Relaxed structures from a DFT study of these cases:
- MoF6 adsorbed on a full inhibitor layer of butanal (bound by butanal → C4H7O* + ½ H2; 5.6 per nm²) on bare TiN(100)
- the reaction MoF6 → MoF6* (between the inhibitors) at a full inhibitor layer of butanal (bound by butanal → C4H7O* + ½ H2; 5.6 per nm²) on bare TiN(100)
- the reaction [C4H7O]* + MoF6 → F* + [C4H7O]MoF5* at a full inhibitor layer of butanal (bound by butanal → C4H7O* + ½ H2; 5.6 per nm²) on bare TiN(100)
- MoF6 adsorbed on a full inhibitor layer of butanal (bound by butanal → C4H7O* + ½ H2; 5.6 per nm²), less one molecule per cell, on bare TiN(100)
- the reaction [C4H7O]* + MoF6 → F* + [C4H7O]MoF5* at a full inhibitor layer of butanal (bound by butanal → C4H7O* + ½ H2; 5.6 per nm²), less one molecule per cell, on bare TiN(100)
- the reaction MoF6 → MoF6* (between the inhibitors) at a full inhibitor layer of butanal (bound by butanal → C4H7O* + ½ H2; 5.6 per nm²), less one molecule per cell, on bare TiN(100)

They can include metastable forms and reference structures, such as a clean host or a free molecule. Learned potentials proposed many of the starting structures, and made any amorphous part.

A slab (C36H63N80O9Ti80), relaxed in r2SCAN+rVV10 with the first 80 atoms held:
268
Lattice="13.3585 0 0 0 13.3585 0 0 0 27.5" pbc="T T F"
N 0 0 6
N 6.679 0 6
Ti 4.676 0.668 6
Ti 11.355 0.668 6
N 2.672 1.336 6
N 9.351 1.336 6
Ti 0.668 2.004 6
Ti 7.347 2.004 6
N 5.343 2.672 6
N 12.023 2.672 6
Ti 3.34 3.34 6
Ti 10.019 3.34 6
N 1.336 4.008 6
N 8.015 4.008 6
Ti 6.011 4.676 6
Ti 12.691 4.676 6
N 4.008 5.343 6
N 10.687 5.343 6
Ti 2.004 6.011 6
Ti 8.683 6.011 6
N 0 6.679 6
N 6.679 6.679 6
Ti 4.676 7.347 6
Ti 11.355 7.347 6
N 2.672 8.015 6
N 9.351 8.015 6
Ti 0.668 8.683 6
Ti 7.347 8.683 6
N 5.343 9.351 6
N 12.023 9.351 6
Ti 3.34 10.019 6
Ti 10.019 10.019 6
N 1.336 10.687 6
N 8.015 10.687 6
Ti 6.011 11.355 6
Ti 12.691 11.355 6
N 4.008 12.023 6
N 10.687 12.023 6
Ti 2.004 12.691 6
Ti 8.683 12.691 6
Ti 0 0 8.112
Ti 6.679 0 8.112
N 4.676 0.668 8.112
N 11.355 0.668 8.112
Ti 2.672 1.336 8.112
Ti 9.351 1.336 8.112
N 0.668 2.004 8.112
N 7.347 2.004 8.112
Ti 5.343 2.672 8.112
Ti 12.023 2.672 8.112
N 3.34 3.34 8.112
N 10.019 3.34 8.112
Ti 1.336 4.008 8.112
Ti 8.015 4.008 8.112
N 6.011 4.676 8.112
N 12.691 4.676 8.112
Ti 4.008 5.343 8.112
Ti 10.687 5.343 8.112
N 2.004 6.011 8.112
N 8.683 6.011 8.112
Ti 0 6.679 8.112
Ti 6.679 6.679 8.112
N 4.676 7.347 8.112
N 11.355 7.347 8.112
Ti 2.672 8.015 8.112
Ti 9.351 8.015 8.112
N 0.668 8.683 8.112
N 7.347 8.683 8.112
Ti 5.343 9.351 8.112
Ti 12.023 9.351 8.112
N 3.34 10.019 8.112
N 10.019 10.019 8.112
Ti 1.336 10.687 8.112
Ti 8.015 10.687 8.112
N 6.011 11.355 8.112
N 12.691 11.355 8.112
Ti 4.008 12.023 8.112
Ti 10.687 12.023 8.112
N 2.004 12.691 8.112
N 8.683 12.691 8.112
Ti 4.669 0.647 10.219
Ti 11.364 0.668 10.224
N 2.673 1.336 10.228
N 9.353 1.334 10.249
Ti 0.661 1.967 10.214
Ti 7.352 2.025 10.218
N 5.345 2.665 10.242
N 12.022 2.676 10.23
Ti 3.362 3.354 10.197
Ti 10.005 3.354 10.218
N 1.33 4.005 10.231
Ti 6.015 4.674 10.243
Ti 12.662 4.699 10.212
Ti 2.032 6.026 10.234
Ti 8.708 6.003 10.235
N 0.004 6.681 10.239
Ti 4.673 7.342 10.235
Ti 11.344 7.358 10.233
Ti 0.651 8.681 10.231
Ti 7.349 8.705 10.239
Ti 3.367 10.021 10.227
Ti 10.026 10 10.226
N 1.338 10.68 10.235
Ti 6.005 11.331 10.218
Ti 12.685 11.363 10.223
N 10.682 12.02 10.237
Ti 1.997 12.686 10.221
Ti 8.678 12.674 10.221
N 6.679 13.357 10.235
N 8.012 4.013 10.27
N 4.016 5.344 10.264
N 10.69 5.35 10.27
N 6.69 6.682 10.271
N 2.671 8.023 10.252
N 9.344 8.014 10.274
N 5.346 9.341 10.277
N 12.024 9.353 10.269
N 8.017 10.688 10.27
N 4.007 12.022 10.263
N -0.001 13.352 10.266
Ti 6.673 0.005 12.208
Ti 2.663 1.326 12.209
Ti 12.04 2.669 12.211
Ti 1.347 4.013 12.202
Ti 0.018 6.676 12.246
Ti 1.327 10.697 12.213
Ti 10.692 12.038 12.22
N 4.673 0.674 12.321
N 11.35 0.677 12.343
Ti 9.343 1.335 12.312
N 0.673 2.013 12.338
N 7.326 1.978 12.3
Ti 5.329 2.674 12.298
N 3.311 3.314 12.257
N 10.049 3.34 12.273
N 6.036 4.672 12.34
N 12.716 4.666 12.327
N 8.684 5.989 12.297
Ti 6.674 6.665 12.307
N 4.678 7.313 12.308
N 11.365 7.354 12.316
Ti 2.675 7.992 12.325
N 0.68 8.691 12.34
N 7.322 8.702 12.297
N 3.321 10.044 12.267
N 10.03 10.037 12.312
N 6.008 11.363 12.312
N 12.692 11.365 12.314
N 2 12.693 12.319
N 8.686 12.71 12.321
Ti 8.019 3.992 12.442
Ti 3.991 5.325 12.444
N 2.003 5.998 12.364
Ti 9.375 8.027 12.459
Ti 5.34 9.356 12.468
Ti 8.01 10.709 12.541
Ti 4.009 12.043 12.544
Ti 13.348 0.009 12.56
Ti 10.701 5.34 12.553
Ti 12.035 9.353 12.557
O 4.052 4.898 14.349
O 9.084 7.976 14.31
O 4.914 9.189 14.346
O 0.007 0.012 14.408
O 8.21 3.601 14.36
O 10.763 5.344 14.373
H 0.014 7.189 14.444
O 12.011 9.401 14.397
O 7.961 10.828 14.374
O 3.996 12.085 14.377
C 9.14 2.75 14.725
C 3.661 9.041 14.721
H 8.072 0.912 14.799
C 9.045 1.392 14.848
H 3.577 2.295 14.842
C 4.885 3.958 14.758
H 3.506 6.931 14.844
C 4.607 2.64 14.942
H 10.115 3.202 14.934
C 7.923 7.825 14.929
C 2.976 7.875 14.901
H 3.127 9.974 14.919
H 0.844 2.446 15.028
H 5.905 4.285 14.975
H 7.808 5.714 14.995
H 1.121 5.877 15.009
H 10.189 12.957 15.139
H 5.602 0.759 15.204
H 11.124 1.076 15.242
C 7.307 6.655 15.211
H 7.452 8.754 15.247
H 10.553 10.578 15.233
C 0.646 6.825 15.271
H 6.557 11.946 15.376
C 10.161 0.632 15.51
H 6.588 2.191 15.514
C 11.437 9.971 15.454
C 7.402 11.262 15.5
C 0.411 0.47 15.583
C 10.719 5.765 15.635
H 1.214 8.879 15.597
C 3.555 12.361 15.601
C 5.594 1.761 15.65
C 1.672 7.886 15.659
H 2.868 13.208 15.668
C 0.842 1.717 15.838
H 5.274 6.183 15.772
H 10.388 6.797 15.757
H 13.294 6.638 16.076
C 6.165 6.654 16.187
H 5.886 7.689 16.404
H 0.379 13.083 16.383
H 11.403 3.985 16.502
H 4.582 10.822 16.569
C 11.063 5.003 16.68
H 1.913 7.73 16.72
C 11.869 9.813 16.712
C 7.805 10.856 16.712
C 3.895 11.657 16.689
H 8.617 10.134 16.757
H 12.72 9.159 16.891
C 10.013 0.617 17.032
C 5.308 1.641 17.148
H 2.392 2.462 17.088
H 0.523 4.161 17.123
C 1.343 2.149 17.177
H 9.086 0.121 17.328
H 4.331 1.196 17.334
H 6.863 4.901 17.267
H 9.984 1.641 17.414
H 10.848 0.095 17.504
C 6.559 5.931 17.477
H 6.059 1.014 17.635
H 5.329 2.628 17.616
H 10.454 11.153 17.552
C 0.551 3.3 17.795
H 1.578 10.633 17.821
H 6.411 12.032 17.8
H 1.333 1.29 17.857
C 11.224 10.457 17.894
H 12.878 2.999 17.99
H 7.405 6.428 17.958
C 7.176 11.275 17.997
C 3.32 11.908 18.041
H 2.746 12.839 18.027
C 11.017 5.484 18.091
H 10.622 6.503 18.109
H 5.727 5.899 18.186
H 5.767 9.627 18.163
H 9.841 8.852 18.36
H 11.964 11.059 18.439
H 12.035 5.54 18.502
H 2.979 9.813 18.51
C 2.424 10.755 18.501
H 9.153 4.509 18.624
H 7.927 11.748 18.644
H 0.998 3.62 18.738
C 6.563 10.091 18.75
H 4.125 12.049 18.773
H 7.316 9.324 18.943
C 10.612 9.442 18.862
H 10.589 3.564 19.014
C 10.178 4.576 18.992
H 11.369 8.747 19.231
H 2.037 10.928 19.507
H 10.158 9.936 19.724
H 6.146 10.401 19.711
H 10.154 4.948 20.018

A slab (C36F6H63MoN80O9Ti80, net moment 2 μB), relaxed in r2SCAN+rVV10 with the first 80 atoms held:
275
Lattice="13.3585 0 0 0 13.3585 0 0 0 27.5" pbc="T T F"
N 0 0 6
N 6.679 0 6
Ti 4.676 0.668 6
Ti 11.355 0.668 6
N 2.672 1.336 6
N 9.351 1.336 6
Ti 0.668 2.004 6
Ti 7.347 2.004 6
N 5.343 2.672 6
N 12.023 2.672 6
Ti 3.34 3.34 6
Ti 10.019 3.34 6
N 1.336 4.008 6
N 8.015 4.008 6
Ti 6.011 4.676 6
Ti 12.691 4.676 6
N 4.008 5.343 6
N 10.687 5.343 6
Ti 2.004 6.011 6
Ti 8.683 6.011 6
N 0 6.679 6
N 6.679 6.679 6
Ti 4.676 7.347 6
Ti 11.355 7.347 6
N 2.672 8.015 6
N 9.351 8.015 6
Ti 0.668 8.683 6
Ti 7.347 8.683 6
N 5.343 9.351 6
N 12.023 9.351 6
Ti 3.34 10.019 6
Ti 10.019 10.019 6
N 1.336 10.687 6
N 8.015 10.687 6
Ti 6.011 11.355 6
Ti 12.691 11.355 6
N 4.008 12.023 6
N 10.687 12.023 6
Ti 2.004 12.691 6
Ti 8.683 12.691 6
Ti 0 0 8.112
Ti 6.679 0 8.112
N 4.676 0.668 8.112
N 11.355 0.668 8.112
Ti 2.672 1.336 8.112
Ti 9.351 1.336 8.112
N 0.668 2.004 8.112
N 7.347 2.004 8.112
Ti 5.343 2.672 8.112
Ti 12.023 2.672 8.112
N 3.34 3.34 8.112
N 10.019 3.34 8.112
Ti 1.336 4.008 8.112
Ti 8.015 4.008 8.112
N 6.011 4.676 8.112
N 12.691 4.676 8.112
Ti 4.008 5.343 8.112
Ti 10.687 5.343 8.112
N 2.004 6.011 8.112
N 8.683 6.011 8.112
Ti 0 6.679 8.112
Ti 6.679 6.679 8.112
N 4.676 7.347 8.112
N 11.355 7.347 8.112
Ti 2.672 8.015 8.112
Ti 9.351 8.015 8.112
N 0.668 8.683 8.112
N 7.347 8.683 8.112
Ti 5.343 9.351 8.112
Ti 12.023 9.351 8.112
N 3.34 10.019 8.112
N 10.019 10.019 8.112
Ti 1.336 10.687 8.112
Ti 8.015 10.687 8.112
N 6.011 11.355 8.112
N 12.691 11.355 8.112
Ti 4.008 12.023 8.112
Ti 10.687 12.023 8.112
N 2.004 12.691 8.112
N 8.683 12.691 8.112
N 6.676 0.001 10.236
Ti 4.655 0.655 10.222
Ti 11.361 0.685 10.222
N 2.67 1.336 10.249
N 9.352 1.334 10.243
Ti 0.668 1.988 10.207
Ti 7.358 2.029 10.215
N 12.025 2.675 10.249
Ti 3.347 3.344 10.21
Ti 10.02 3.357 10.219
N 1.332 4.008 10.246
Ti 6.015 4.672 10.231
Ti 12.67 4.68 10.221
Ti 2.027 6.01 10.227
Ti 8.711 5.998 10.231
N 0.005 6.678 10.244
Ti 4.668 7.349 10.228
Ti 11.347 7.359 10.234
Ti 0.652 8.685 10.236
Ti 7.35 8.71 10.233
Ti 3.363 10.027 10.227
Ti 10.026 9.998 10.226
N 1.336 10.686 10.24
Ti 5.997 11.332 10.219
Ti 12.68 11.352 10.232
N 10.684 12.023 10.238
Ti 2.01 12.692 10.221
Ti 8.678 12.667 10.217
N 5.343 2.665 10.25
N 8.018 4.012 10.269
N 4.016 5.343 10.262
N 10.694 5.351 10.262
N 6.69 6.684 10.265
N 2.666 8.021 10.253
N 9.344 8.012 10.273
N 5.344 9.343 10.277
N 12.023 9.352 10.27
N 8.014 10.688 10.267
N 4.009 12.025 10.258
N 13.357 13.351 10.261
Ti 6.673 0.005 12.205
N 0.654 1.99 12.231
N 3.342 3.326 12.245
Ti 1.319 10.697 12.225
Ti 10.687 12.033 12.221
N 4.677 0.678 12.331
N 11.34 0.664 12.332
Ti 2.665 1.317 12.345
Ti 9.348 1.329 12.3
N 7.325 1.983 12.285
Ti 5.343 2.68 12.311
N 10.051 3.341 12.261
Ti 1.354 4.006 12.337
N 6.056 4.674 12.305
N 12.708 4.693 12.286
N 2.016 6.006 12.347
N 8.68 5.985 12.29
Ti 0.025 6.68 12.257
Ti 6.674 6.67 12.285
N 4.679 7.322 12.297
N 11.361 7.354 12.305
Ti 2.675 8.003 12.323
N 0.673 8.695 12.347
N 7.316 8.702 12.292
N 3.318 10.045 12.265
N 10.022 10.033 12.306
N 6.006 11.362 12.305
N 12.687 11.366 12.346
N 2.005 12.676 12.294
N 8.678 12.707 12.31
Ti 13.344 0.021 12.447
Ti 12.032 2.677 12.353
Ti 8.03 3.998 12.472
Ti 3.997 5.338 12.464
Ti 9.366 8.023 12.465
Ti 5.334 9.352 12.487
Ti 8.003 10.706 12.547
Ti 10.713 5.353 12.594
Ti 12.018 9.346 12.6
Ti 4.01 12.04 12.587
F 1.387 3.716 14.25
F 2.305 1.408 14.267
F 12.308 2.686 14.294
O 8.269 3.582 14.342
O 4.221 5.003 14.308
O 9.039 7.926 14.295
O 4.871 9.193 14.345
O 0.11 0.173 14.424
O 10.735 5.364 14.381
H 13.294 7.138 14.431
O 11.882 9.285 14.413
O 7.96 10.81 14.363
O 4.044 12.085 14.39
H 7.916 0.951 14.718
C 9.155 2.662 14.693
C 3.614 9.058 14.735
C 8.936 1.317 14.786
C 5.079 4.103 14.783
H 3.462 6.952 14.819
H 3.783 2.463 14.917
H 10.153 3.037 14.911
H 1.162 5.861 14.856
C 7.869 7.818 14.913
C 2.924 7.892 14.893
H 9.85 12.757 14.898
C 4.801 2.804 15.027
H 6.076 4.48 15.004
H 3.101 9.998 14.961
H 10.965 0.754 15.144
H 7.378 8.763 15.128
H 12.16 12.073 15.098
H 7.785 5.723 15.172
C 0.639 6.754 15.193
C 7.277 6.674 15.317
C 13.126 12.533 15.293
C 9.963 0.388 15.369
H 5.771 0.937 15.422
Mo 0.654 2.127 15.451
H 10.6 10.417 15.539
H 6.843 12.079 15.535
C 1.605 7.858 15.627
H 1.115 8.838 15.584
C 11.279 9.561 15.573
C 7.547 11.241 15.555
C 10.522 5.532 15.694
C 3.838 12.413 15.672
C 5.736 1.955 15.832
H 6.743 2.37 15.78
H 3.286 13.339 15.816
H 5.225 6.288 15.886
H 9.917 6.403 15.936
H 13.345 6.428 16.003
H 11.643 3.879 16.31
C 6.131 6.742 16.287
C 0.48 12.238 16.379
F 0.521 3.694 16.503
H 5.887 7.793 16.468
H 4.822 10.76 16.498
H 1.417 12.756 16.539
F 12.673 1.494 16.609
C 11.009 4.7 16.619
F 1.995 1.548 16.703
H 1.838 7.683 16.685
H 12.125 8.017 16.706
C 11.474 8.886 16.712
H 8.607 9.829 16.654
C 7.937 10.681 16.706
C 4.254 11.664 16.702
C 9.814 0.237 16.881
H 8.784 0.008 17.156
C 5.29 1.88 17.295
H 12.243 11.235 17.311
H 10.458 12.796 17.257
H 10.111 1.163 17.37
H 4.257 1.546 17.376
H 6.772 5.004 17.424
C 13.28 11.473 17.526
C 6.495 6.047 17.6
H 0.429 10.512 17.671
H 5.355 2.868 17.756
H 5.93 1.195 17.858
H 10.328 10.245 17.877
H 6.832 12.004 17.939
C 10.908 9.329 18.021
C 7.484 11.133 18.05
C 10.752 4.841 18.079
H 7.346 6.535 18.081
H 9.253 7.921 18.107
C 3.915 11.985 18.121
H 9.982 5.595 18.247
H 5.915 9.649 18.246
H 3.27 12.868 18.15
H 9.405 3.154 18.292
H 5.654 6.058 18.297
H 2.32 10.527 18.31
H 11.11 2.763 18.569
H 11.667 5.195 18.574
H 8.348 11.467 18.639
C 10.339 3.521 18.725
C 10.071 8.276 18.738
H 11.737 9.605 18.684
H 4.82 12.25 18.681
H 12.795 13.235 18.686
H 3.886 9.931 18.843
C 6.766 10.022 18.817
C 3.237 10.808 18.826
C 13.357 12.307 18.806
H 10.685 7.417 19.002
H 7.434 9.178 18.994
H 1.029 12.58 19.04
H 9.648 8.679 19.66
H 12.95 11.755 19.657
H 10.19 3.64 19.8
H 6.402 10.375 19.783
H 2.985 11.059 19.858

A slab (C36F6H63MoN80O9Ti80), relaxed in r2SCAN+rVV10 with the first 80 atoms held:
275
Lattice="13.3585 0 0 0 13.3585 0 0 0 27.5" pbc="T T F"
N 0 0 6
N 6.679 0 6
Ti 4.676 0.668 6
Ti 11.355 0.668 6
N 2.672 1.336 6
N 9.351 1.336 6
Ti 0.668 2.004 6
Ti 7.347 2.004 6
N 5.343 2.672 6
N 12.023 2.672 6
Ti 3.34 3.34 6
Ti 10.019 3.34 6
N 1.336 4.008 6
N 8.015 4.008 6
Ti 6.011 4.676 6
Ti 12.691 4.676 6
N 4.008 5.343 6
N 10.687 5.343 6
Ti 2.004 6.011 6
Ti 8.683 6.011 6
N 0 6.679 6
N 6.679 6.679 6
Ti 4.676 7.347 6
Ti 11.355 7.347 6
N 2.672 8.015 6
N 9.351 8.015 6
Ti 0.668 8.683 6
Ti 7.347 8.683 6
N 5.343 9.351 6
N 12.023 9.351 6
Ti 3.34 10.019 6
Ti 10.019 10.019 6
N 1.336 10.687 6
N 8.015 10.687 6
Ti 6.011 11.355 6
Ti 12.691 11.355 6
N 4.008 12.023 6
N 10.687 12.023 6
Ti 2.004 12.691 6
Ti 8.683 12.691 6
Ti 0 0 8.112
Ti 6.679 0 8.112
N 4.676 0.668 8.112
N 11.355 0.668 8.112
Ti 2.672 1.336 8.112
Ti 9.351 1.336 8.112
N 0.668 2.004 8.112
N 7.347 2.004 8.112
Ti 5.343 2.672 8.112
Ti 12.023 2.672 8.112
N 3.34 3.34 8.112
N 10.019 3.34 8.112
Ti 1.336 4.008 8.112
Ti 8.015 4.008 8.112
N 6.011 4.676 8.112
N 12.691 4.676 8.112
Ti 4.008 5.343 8.112
Ti 10.687 5.343 8.112
N 2.004 6.011 8.112
N 8.683 6.011 8.112
Ti 0 6.679 8.112
Ti 6.679 6.679 8.112
N 4.676 7.347 8.112
N 11.355 7.347 8.112
Ti 2.672 8.015 8.112
Ti 9.351 8.015 8.112
N 0.668 8.683 8.112
N 7.347 8.683 8.112
Ti 5.343 9.351 8.112
Ti 12.023 9.351 8.112
N 3.34 10.019 8.112
N 10.019 10.019 8.112
Ti 1.336 10.687 8.112
Ti 8.015 10.687 8.112
N 6.011 11.355 8.112
N 12.691 11.355 8.112
Ti 4.008 12.023 8.112
Ti 10.687 12.023 8.112
N 2.004 12.691 8.112
N 8.683 12.691 8.112
N 6.68 0 10.234
Ti 4.672 0.643 10.22
Ti 11.375 0.678 10.222
N 2.671 1.338 10.23
N 9.355 1.331 10.247
Ti 0.651 1.98 10.22
Ti 7.353 2.029 10.212
N 5.338 2.665 10.244
Ti 10.018 3.337 10.228
Ti 3.341 3.363 10.203
N 1.331 4.003 10.247
Ti 6.016 4.67 10.232
Ti 12.687 4.684 10.219
Ti 2.013 6.013 10.222
Ti 8.696 6.005 10.236
Ti 4.678 7.344 10.232
Ti 11.352 7.362 10.234
Ti 0.642 8.673 10.236
Ti 7.349 8.71 10.232
Ti 3.373 10.035 10.222
Ti 10.023 9.998 10.219
N 1.339 10.677 10.239
Ti 6.004 11.334 10.216
Ti 12.687 11.363 10.226
N 10.684 12.023 10.239
Ti 1.994 12.686 10.224
Ti 8.679 12.677 10.223
N 12.023 2.675 10.253
N 8.018 4.012 10.266
N 4.013 5.347 10.26
N 10.69 5.348 10.262
N 0 6.68 10.266
N 6.688 6.684 10.262
N 2.668 8.024 10.262
N 9.346 8.011 10.27
N 5.345 9.344 10.265
N 12.023 9.355 10.267
N 8.017 10.691 10.265
N 4.007 12.023 10.263
N 0.001 13.353 10.258
Ti 6.675 0.005 12.207
Ti 2.668 1.325 12.207
N 12.697 4.673 12.231
Ti 1.335 10.688 12.217
Ti 10.688 12.04 12.221
N 4.675 0.673 12.329
N 11.35 0.667 12.34
Ti 9.345 1.347 12.315
N 0.688 1.983 12.305
N 7.32 1.983 12.283
Ti 5.324 2.672 12.296
N 3.315 3.318 12.257
N 10.036 3.334 12.284
Ti 1.344 4.018 12.334
N 6.038 4.672 12.318
N 2.022 6.02 12.318
N 8.69 5.983 12.313
Ti 6.683 6.665 12.295
N 4.683 7.324 12.304
N 11.351 7.36 12.325
Ti 2.682 8.009 12.297
N 7.328 8.699 12.275
N 3.326 10.025 12.296
N 10.02 10.037 12.296
N 6.008 11.372 12.301
N 12.697 11.371 12.309
N 2.005 12.686 12.318
N 8.685 12.707 12.314
Ti 12.05 2.652 12.354
Ti 3.993 5.336 12.44
Ti 10.693 5.324 12.386
Ti 0.009 6.68 12.374
N 0.677 8.693 12.358
Ti 8.012 3.99 12.457
Ti 9.362 8.031 12.462
Ti 5.349 9.355 12.477
Ti 12.02 9.358 12.554
Ti 8.015 10.713 12.55
Ti 4.006 12.037 12.563
Ti 0 13.351 12.617
F 12.218 2.912 14.304
F 1.083 4.166 14.288
O 4.108 4.97 14.305
F 13.326 6.339 14.329
O 9.04 8.013 14.293
O 5.135 9.295 14.331
O 0.016 0.032 14.425
O 8.18 3.611 14.352
O 11.011 5.235 14.42
H 3.401 7.22 14.42
O 12.041 9.476 14.377
O 7.965 10.825 14.365
O 3.929 12.086 14.392
H 7.874 0.957 14.693
C 9.066 2.707 14.735
C 4.879 3.991 14.749
C 8.88 1.355 14.803
H 3.453 2.444 14.854
H 7.758 5.714 14.85
C 4.506 2.704 14.961
H 10.04 3.104 15.016
H 5.91 4.265 14.976
C 7.917 7.82 14.961
H 11.337 7.167 15.139
C 3.222 8.064 15.087
H 9.852 12.825 15.1
C 7.29 6.64 15.171
C 4.137 9.058 15.158
C 10.825 6.233 15.344
H 0.517 9.749 15.256
H 5.335 0.766 15.356
H 10.892 0.871 15.364
H 7.499 8.721 15.405
C 12.796 9.755 15.438
H 2.141 12.053 15.407
C 9.88 0.484 15.512
H 1.099 1.392 15.516
Mo 12.782 4.591 15.465
H 6.503 11.676 15.514
C 3.226 12.102 15.526
C 0.368 0.588 15.594
C 7.456 11.143 15.553
H 6.421 2.128 15.67
H 5.247 6.241 15.735
C 5.386 1.786 15.753
H 1.28 7.544 15.833
H 4.077 9.761 15.99
C 6.183 6.571 16.184
C 2.261 7.832 16.212
F 0.52 3.42 16.443
C 10.063 6.068 16.439
F 11.474 3.789 16.543
H 9.533 5.134 16.585
H 2.913 5.806 16.649
H 5.986 7.58 16.557
H 8.974 10.238 16.643
F 13.314 5.866 16.74
C 12.305 9.996 16.659
C 8.042 10.797 16.707
C 3.793 12.156 16.737
C 13.214 0.22 16.773
H 2.126 8.771 16.758
H 11.226 9.984 16.788
H 4.877 12.201 16.789
H 12.464 12.792 16.779
C 9.557 0.432 17.006
H 6.838 4.659 17.002
H 8.506 0.183 17.163
C 4.971 1.787 17.227
C 2.757 6.751 17.175
H 3.919 1.52 17.334
H 10.694 7.898 17.287
C 6.533 5.649 17.355
H 9.754 1.404 17.461
C 10.002 7.084 17.516
H 8.995 7.52 17.544
H 0.843 10.325 17.534
H 10.16 13.038 17.52
H 3.706 7.05 17.629
H 5.112 2.781 17.656
H 5.564 1.073 17.806
H 1.971 12.107 17.8
H 1.075 1.546 17.893
H 7.357 6.052 17.947
C 13.167 10.187 17.86
H 5.674 5.518 18.016
H 2.027 6.573 17.965
H 6.589 11.695 17.977
C 3.039 12.109 18.019
C 0.261 0.839 18.071
C 7.487 11.075 18.062
H 12.061 2.343 18.191
H 13.355 8.073 18.319
H 6.404 9.205 18.308
H 3.179 9.96 18.368
H 12.887 11.105 18.392
H 8.209 11.66 18.645
H 3.235 13.019 18.599
H 0.656 0.061 18.735
C 12.477 1.545 18.803
C 13.086 9.002 18.826
C 7.165 9.79 18.829
H 11.343 6.071 18.887
C 10.328 6.47 18.88
H 8.057 9.166 18.927
C 3.406 10.898 18.881
H 11.677 0.843 19.05
H 9.643 5.651 19.11
H 4.471 10.893 19.119
H 12.073 8.885 19.216
H 12.84 1.978 19.738
H 10.242 7.214 19.674
H 0.398 9.144 19.677
H 6.801 10.009 19.835
H 2.853 10.908 19.823
